Relaxed structures: Pbcn CaB2O4(101) on Fddd BaAu2P4(001)

2 cells of CaB2O4(101) on 4 of BaAu2P4(001), with [010] along [010]; the film is strained by +4.0% and −0.7% in the plane and −0.4% along its normal. The learned potential PET-MAD placed the film on the substrate, for up to three pairs of terminations. DFT then relaxed up to 6 Å on each side of the interface, with the rest of the substrate held and the rest of the film rigid, and the same atoms of each slab alone.

The interface (40 Au, 56 B, 20 Ba, 28 Ca, 112 O and 80 P atoms), relaxed in r2SCAN+rVV10:
336
Lattice="7.1747 5.2573 0 -7.7047 10.5146 0 0 0 60.48" pbc="T T F"
Au -3.839 5.246 7.37
Au 1.675 5.246 7.37
Au -7.691 10.503 7.37
Au -2.178 10.503 7.37
P -0.127 2.303 7.575
P 1.831 2.926 7.552
P -3.98 7.561 7.575
P 1.534 7.561 7.575
P -2.022 8.183 7.552
P 3.492 8.183 7.552
P -2.319 12.818 7.575
P -0.36 13.44 7.552
Ba -1.083 5.254 9.164
Ba 4.431 5.254 9.164
Ba -4.935 10.511 9.164
Ba 0.578 10.511 9.164
P 0.238 1.708 10.917
P 1.428 3.551 10.918
P -3.614 6.966 10.917
P 1.899 6.966 10.917
P -2.424 8.809 10.918
P 3.09 8.809 10.918
P -1.953 12.223 10.917
P -0.763 14.066 10.918
Au -1.923 2.629 11.067
Au -5.775 7.886 11.067
Au -0.262 7.886 11.067
Au -4.114 13.144 11.067
Au -1.096 5.257 12.774
Au 4.418 5.257 12.774
Au -4.948 10.515 12.774
Au 0.566 10.515 12.774
P 0.591 0.924 12.954
P 1.07 4.333 12.954
P -3.261 6.181 12.954
P 2.252 6.182 12.954
P -2.782 9.591 12.954
P 2.731 9.591 12.954
P -1.6 11.439 12.954
P -1.121 14.848 12.954
Ba -1.926 2.629 14.666
Ba 3.587 2.629 14.666
Ba -5.779 7.886 14.666
Ba -0.265 7.886 14.666
P 0.602 4.972 16.377
P 6.115 4.972 16.377
P -2.793 5.542 16.377
P 2.72 5.542 16.377
P -3.251 10.23 16.377
P 2.263 10.23 16.377
P -6.646 10.8 16.377
P -1.132 10.8 16.377
Au 0.831 2.629 16.558
Au -3.022 7.886 16.558
Au 2.492 7.886 16.558
Au -1.361 13.143 16.558
Au -1.926 2.629 18.239
Au 3.587 2.629 18.239
Au -5.779 7.886 18.239
Au -0.265 7.886 18.239
P -2.155 4.972 18.42
P 3.359 4.972 18.42
P -0.036 5.542 18.42
P 5.477 5.542 18.42
P -6.007 10.23 18.42
P -0.494 10.23 18.42
P -3.889 10.8 18.42
P 1.625 10.8 18.42
Ba 0.831 2.629 20.131
Ba -3.022 7.886 20.131
Ba 2.492 7.886 20.131
Ba -1.361 13.143 20.131
P -1.687 4.333 21.842
P 3.827 4.333 21.842
P -0.505 6.181 21.842
P 5.009 6.182 21.842
P -5.539 9.591 21.842
P -0.025 9.591 21.842
P -4.357 11.439 21.842
P 1.157 11.439 21.842
Au 0 0 22.023
Au -3.852 5.257 22.023
Au 1.661 5.257 22.023
Au -2.191 10.515 22.023
Au 0.831 2.629 23.705
Au -3.022 7.886 23.705
Au 2.492 7.886 23.705
Au -1.361 13.143 23.705
P -1.335 3.553 23.885
P 4.178 3.553 23.885
P -0.856 6.962 23.885
P 4.657 6.962 23.885
P -5.188 8.81 23.885
P 0.326 8.81 23.885
P -4.708 12.219 23.885
P 0.805 12.219 23.885
Ba 0 0 25.597
Ba -3.852 5.257 25.597
Ba 1.661 5.257 25.597
Ba -2.191 10.515 25.597
P 2.528 2.344 27.308
P -0.867 2.914 27.308
P -1.324 7.601 27.308
P 4.189 7.601 27.308
P -4.719 8.171 27.308
P 0.794 8.171 27.308
P 0.337 12.858 27.308
P -3.058 13.428 27.308
Au -1.096 5.257 27.489
Au 4.418 5.257 27.489
Au -4.948 10.515 27.489
Au 0.566 10.515 27.489
Au -0.542 15.684 29.123
Au 1.589 5.224 29.224
Au -2.335 10.546 29.228
P -0.067 2.227 29.287
P 2.003 2.891 29.341
Au -3.742 5.232 29.259
P 1.412 7.575 29.348
P -1.994 8.233 29.342
P -4.086 7.579 29.362
P 3.558 8.13 29.39
P -2.487 12.89 29.361
P -0.346 13.357 29.365
Ba 0.611 10.45 30.967
Ba 4.314 5.196 31.098
Ba -5.556 9.943 31.537
P -0.232 2.43 31.583
Ba -0.94 6.119 31.627
Au 3.132 2.371 32.211
Au -2.314 3.234 32.335
P 1.234 3.822 32.337
P -2.653 11.362 32.254
P 1.542 7.748 32.913
P -1.509 13.027 33.079
P -3.872 7.63 33.243
P 2.907 9.34 33.278
Au -0.583 8.759 33.445
Au 0.848 12.722 33.498
P -2.787 9.582 33.763
O -6.199 10.52 34.092
O 6.341 5.535 34.417
B 0.496 0.75 34.517
O -2.353 13.372 34.589
B 4.111 3.47 34.745
O 4.052 4.86 34.758
B 5.146 5.799 35.041
O 3.348 9.248 35.004
O 3.043 2.666 35.076
O 0.657 2 35.154
O -0.311 6.048 35.224
B 1.693 2.933 35.363
Ca -1.191 3.76 35.496
Ca 1.99 6.228 35.456
Ca -5.027 9.269 35.651
Ca -1.601 11.615 35.839
O 4.853 6.809 35.85
O 1.325 4.042 36.006
B -1.14 6.693 36.018
B 2.424 9.543 35.96
O 1.376 8.646 36.196
O -2.34 6.024 36.346
B -3.62 6.454 36.622
B 0.053 8.95 36.583
O -0.901 7.918 36.672
O 2.555 10.681 36.714
O -0.096 13.237 36.829
O -3.623 10.655 36.923
O -3.994 7.675 36.961
O -0.324 10.166 36.954
O -6.6 10.193 37.272
B -0.441 14.449 37.25
B -4.016 11.841 37.387
O -2.989 12.815 37.438
O -1.717 14.84 37.67
O -1.349 3.621 37.795
O 2.203 6.256 37.781
O -5.301 12.173 37.797
B 1.188 0.921 37.921
B 4.805 3.595 37.947
Ca 5.023 6.654 38.202
Ca 1.457 4.038 38.284
Ca -2.584 9.056 38.287
Ca 1.001 11.743 38.285
O 0.23 1.47 38.642
B -1.575 4.642 38.606
B 2.006 7.275 38.6
O 3.861 4.194 38.65
O 3.094 8.164 38.828
O -0.486 5.53 38.853
B 3.134 9.501 39.245
O -2.77 4.882 39.294
B -0.449 6.869 39.253
O 0.815 7.519 39.299
O -1.501 7.572 39.642
O -4.462 8.241 39.579
O 2.085 10.209 39.633
O -0.876 10.877 39.557
O -3.191 10.934 39.91
O 0.396 13.563 39.91
B -5.51 8.952 39.957
B -1.923 11.58 39.957
O -5.474 10.282 40.381
O -1.887 12.911 40.381
O 1.502 3.891 40.565
O 5.089 6.52 40.565
B -4.396 11.191 40.574
B -0.809 13.819 40.574
Ca 0.319 1.362 40.952
Ca 3.906 3.991 40.952
Ca -3.344 6.766 40.953
Ca 0.244 9.395 40.953
B 0.563 4.427 41.328
B 4.15 7.056 41.328
O -4.633 12.243 41.341
O -1.045 14.872 41.341
O -0.633 3.68 41.52
O 2.955 6.309 41.52
B -1.915 4.037 41.946
B 1.672 6.665 41.946
O 0.673 5.653 41.992
O 4.261 8.281 41.992
O -2.271 5.247 42.345
O 1.316 7.876 42.345
O -1.978 8.318 42.253
O 1.609 10.947 42.253
O -4.921 7.913 42.605
O -1.334 10.541 42.605
B -2.334 9.529 42.65
B 1.253 12.158 42.65
O -3.616 9.887 43.076
O -0.029 12.516 43.076
O 0.383 1.325 43.254
O 3.97 3.954 43.254
B -4.811 9.139 43.267
B -1.224 11.768 43.267
Ca -0.905 6.802 43.64
Ca 2.682 9.43 43.64
Ca -4.563 12.205 43.644
Ca -0.976 14.834 43.644
B 0.152 2.378 44.022
B 3.739 5.007 44.022
O -5.749 9.679 44.03
O -2.162 12.307 44.03
O 1.229 3.288 44.219
O 4.816 5.917 44.219
B 1.264 4.619 44.639
B 4.851 7.248 44.639
O -1.054 2.636 44.683
O 2.534 5.264 44.683
O -2.792 5.977 44.949
O 0.795 8.606 44.949
O 0.21 5.316 45.032
O 3.797 7.945 45.032
B -3.844 6.678 45.34
O -1.525 8.661 45.294
B -0.257 9.307 45.34
O 2.062 11.289 45.294
O -3.808 8.009 45.764
O -0.221 10.637 45.764
O -4.537 12.132 45.948
O -0.95 14.761 45.948
B -2.731 8.917 45.957
B 0.857 11.546 45.957
Ca -1.678 4.493 46.336
Ca 1.909 7.121 46.336
Ca -5.72 9.604 46.335
Ca -2.132 12.232 46.335
B 2.228 2.154 46.711
B 5.816 4.783 46.711
O -2.967 9.969 46.724
O 0.62 12.598 46.724
O 1.033 1.407 46.903
O 4.621 4.035 46.903
B -0.249 1.763 47.33
B 3.338 4.392 47.33
O 2.339 3.379 47.375
O 5.927 6.008 47.375
O -0.307 5.958 47.674
O 3.28 8.587 47.674
O -0.603 2.966 47.766
O 2.985 5.594 47.766
O -3.254 5.563 47.968
B -0.666 7.184 48.026
O 0.333 8.192 47.968
B 2.921 9.813 48.026
O -1.956 7.556 48.396
O 1.631 10.184 48.396
B -3.135 6.793 48.628
B 0.452 9.422 48.628
O -5.528 9.476 48.608
O -1.94 12.105 48.608
Ca -2.859 9.858 49.041
Ca 0.728 12.487 49.041
Ca 0.752 4.5 49.083
Ca 4.339 7.129 49.083
B -5.817 10.579 49.26
B -2.23 13.208 49.26
O -4.058 7.321 49.407
O -0.471 9.949 49.407
O -4.789 11.536 49.434
O -1.201 14.165 49.434
O -7.074 10.892 49.774
O -3.486 13.521 49.774
B 2.99 2.32 49.899
B 6.577 4.949 49.899
O 2.01 3.027 50.474
O 5.598 5.656 50.474
O -0.973 3.623 50.562
O 2.614 6.252 50.562
O 0.274 6.338 50.744
O 3.861 8.967 50.744
B -2.056 4.359 50.82
B 1.531 6.988 50.82
O -2.033 5.716 51.114
O 1.555 8.345 51.114
B -0.977 6.662 51.334
B 2.61 9.291 51.334
O -2.862 9.866 51.278
O 0.725 12.495 51.278
Ca 0.227 1.897 51.469
Ca 3.814 4.525 51.469
Ca -4.026 7.272 51.678
Ca -0.439 9.901 51.678
O -1.26 7.747 52
O 2.328 10.375 52
B -3.631 10.252 52.315
B -0.044 12.88 52.315
O -4.721 9.4 52.654
O -6.496 11.025 52.743
O -1.134 12.029 52.654
O -2.909 13.654 52.743
B -6.082 9.782 52.846
B -2.494 12.41 52.846
O -3.377 11.348 53.087
O 0.21 13.977 53.087

The strained slab of Pbcn CaB2O4(101) alone (56 B, 28 Ca and 112 O atoms), relaxed in r2SCAN+rVV10:
196
Lattice="7.1747 5.2573 0 -7.7047 10.5146 0 0 0 32" pbc="T T F"
O 2.691 3.132 6.534
O 6.277 5.761 6.534
B 0.379 1.02 6.818
B 3.967 3.649 6.817
O 0.43 2.434 6.992
O 4.018 5.063 6.991
O -6.274 10.759 6.972
O -2.687 13.388 6.972
B 1.584 3.2 7.332
B 5.171 5.829 7.332
O -0.117 6.148 7.688
O 3.471 8.776 7.688
Ca -1.399 3.697 7.985
Ca 2.188 6.326 7.985
Ca -5.238 9.348 8.165
Ca -1.651 11.976 8.165
B -1.064 6.755 8.349
B 2.523 9.383 8.349
O 1.481 4.016 8.395
O 5.068 6.645 8.395
O -2.288 6.037 8.561
O 1.299 8.665 8.561
B -3.589 6.426 8.855
O -1 8.049 8.928
B -0.001 9.055 8.855
O 2.587 10.677 8.928
O -3.965 7.679 9.114
O -0.379 10.307 9.114
O -3.622 10.707 9.169
O -0.035 13.336 9.169
B -3.986 11.85 9.765
B -0.399 14.479 9.765
O -6.539 10.176 9.898
O -2.952 12.804 9.898
O -5.241 12.171 10.246
O -1.654 14.8 10.246
O -1.346 3.635 10.251
O 2.242 6.263 10.251
B 1.241 0.959 10.408
B 4.829 3.588 10.408
Ca 1.45 4.008 10.628
Ca 5.038 6.637 10.628
Ca -2.597 9.066 10.579
Ca 0.99 11.695 10.579
B -1.568 4.667 11.04
B 2.019 7.296 11.04
O 0.271 1.571 11.052
O 3.858 4.2 11.051
O -0.483 5.558 11.273
O 3.104 8.186 11.273
B -0.452 6.903 11.639
B 3.135 9.531 11.639
O -2.777 4.925 11.701
O 0.81 7.554 11.701
O -4.452 8.244 11.902
O -0.865 10.872 11.902
O -1.516 7.616 11.978
O 2.071 10.245 11.978
B -5.494 8.942 12.334
O -3.175 10.925 12.288
B -1.906 11.571 12.334
O 0.413 13.553 12.288
O -5.458 10.273 12.758
O -1.871 12.902 12.758
O 1.518 3.882 12.942
O 5.105 6.51 12.942
B -4.38 11.181 12.951
B -0.793 13.81 12.951
Ca 0.335 1.353 13.33
Ca 3.923 3.982 13.33
Ca -3.328 6.757 13.33
Ca 0.26 9.385 13.33
B 0.579 4.418 13.706
B 4.166 7.047 13.706
O -4.617 12.233 13.719
O -1.029 14.862 13.719
O -0.616 3.671 13.898
O 2.971 6.3 13.898
B -1.899 4.027 14.324
B 1.688 6.656 14.324
O 0.69 5.643 14.37
O 4.277 8.272 14.37
O -1.962 8.309 14.63
O 1.626 10.938 14.63
O -2.255 5.238 14.723
O 1.332 7.867 14.723
O -4.905 7.904 14.983
B -2.318 9.52 15.028
O -1.317 10.532 14.983
B 1.269 12.149 15.028
O -3.6 9.878 15.454
O -0.013 12.506 15.454
O 0.399 1.316 15.632
O 3.987 3.945 15.632
B -4.795 9.13 15.645
B -1.208 11.758 15.645
Ca -0.889 6.792 16.018
Ca 2.698 9.421 16.018
Ca -4.547 12.196 16.021
Ca -0.96 14.825 16.021
B 0.168 2.369 16.399
B 3.755 4.997 16.399
O -5.733 9.669 16.408
O -2.145 12.298 16.408
O 1.245 3.279 16.596
O 4.832 5.908 16.596
B 1.28 4.61 17.017
B 4.867 7.239 17.017
O -1.038 2.626 17.061
O 2.55 5.255 17.061
O -2.776 5.968 17.326
O 0.811 8.597 17.326
O 0.226 5.307 17.409
O 3.814 7.936 17.409
B -3.828 6.669 17.718
O -1.509 8.651 17.671
B -0.241 9.298 17.718
O 2.079 11.28 17.671
O -3.792 7.999 18.141
O -0.205 10.628 18.141
B -2.714 8.908 18.334
B 0.873 11.536 18.334
O -4.521 12.123 18.325
O -0.934 14.752 18.325
Ca -1.662 4.483 18.713
Ca 1.926 7.112 18.713
Ca -5.704 9.594 18.713
Ca -2.116 12.223 18.713
B 2.245 2.145 19.089
B 5.832 4.773 19.089
O -2.951 9.96 19.102
O 0.636 12.589 19.102
O 1.049 1.397 19.281
O 4.637 4.026 19.281
B -0.233 1.754 19.707
B 3.354 4.383 19.707
O 2.355 3.37 19.753
O 5.943 5.998 19.753
O -0.587 2.956 20.143
O 3.001 5.585 20.143
O -0.291 5.949 20.052
O 3.296 8.578 20.052
O -3.238 5.554 20.346
O 0.349 8.182 20.346
B -0.65 7.175 20.403
B 2.937 9.804 20.403
O -1.94 7.547 20.774
O 1.647 10.175 20.774
B -3.119 6.784 21.005
B 0.468 9.413 21.005
O -5.512 9.467 20.986
O -1.924 12.096 20.986
Ca -2.843 9.848 21.418
Ca 0.745 12.477 21.418
Ca 0.768 4.491 21.46
Ca 4.355 7.12 21.46
B -5.801 10.57 21.638
B -2.213 13.199 21.638
O -4.042 7.311 21.784
O -0.454 9.94 21.784
O -4.772 11.527 21.812
O -1.185 14.155 21.812
O -7.057 10.883 22.152
O -3.47 13.511 22.152
B 3.006 2.311 22.276
B 6.594 4.939 22.276
O 2.027 3.018 22.852
O -0.957 3.614 22.939
O 5.614 5.646 22.852
O 2.63 6.242 22.939
O 0.29 6.329 23.122
O 3.877 8.957 23.122
B -2.04 4.35 23.197
B 1.548 6.979 23.197
O -2.017 5.707 23.492
O 1.571 8.336 23.492
B -0.961 6.653 23.712
B 2.626 9.281 23.712
O -2.846 9.857 23.656
O 0.741 12.485 23.656
Ca 0.243 1.887 23.847
Ca 3.83 4.516 23.847
Ca -4.01 7.263 24.055
Ca -0.423 9.891 24.055
O -1.244 7.737 24.378
O 2.344 10.366 24.378
B -3.615 10.242 24.693
B -0.028 12.871 24.693
O -4.705 9.391 25.031
O -1.117 12.02 25.031
O -6.48 11.016 25.121
O -2.892 13.645 25.121
B -6.066 9.772 25.224
B -2.478 12.401 25.224
O -3.361 11.339 25.464
O 0.227 13.967 25.464
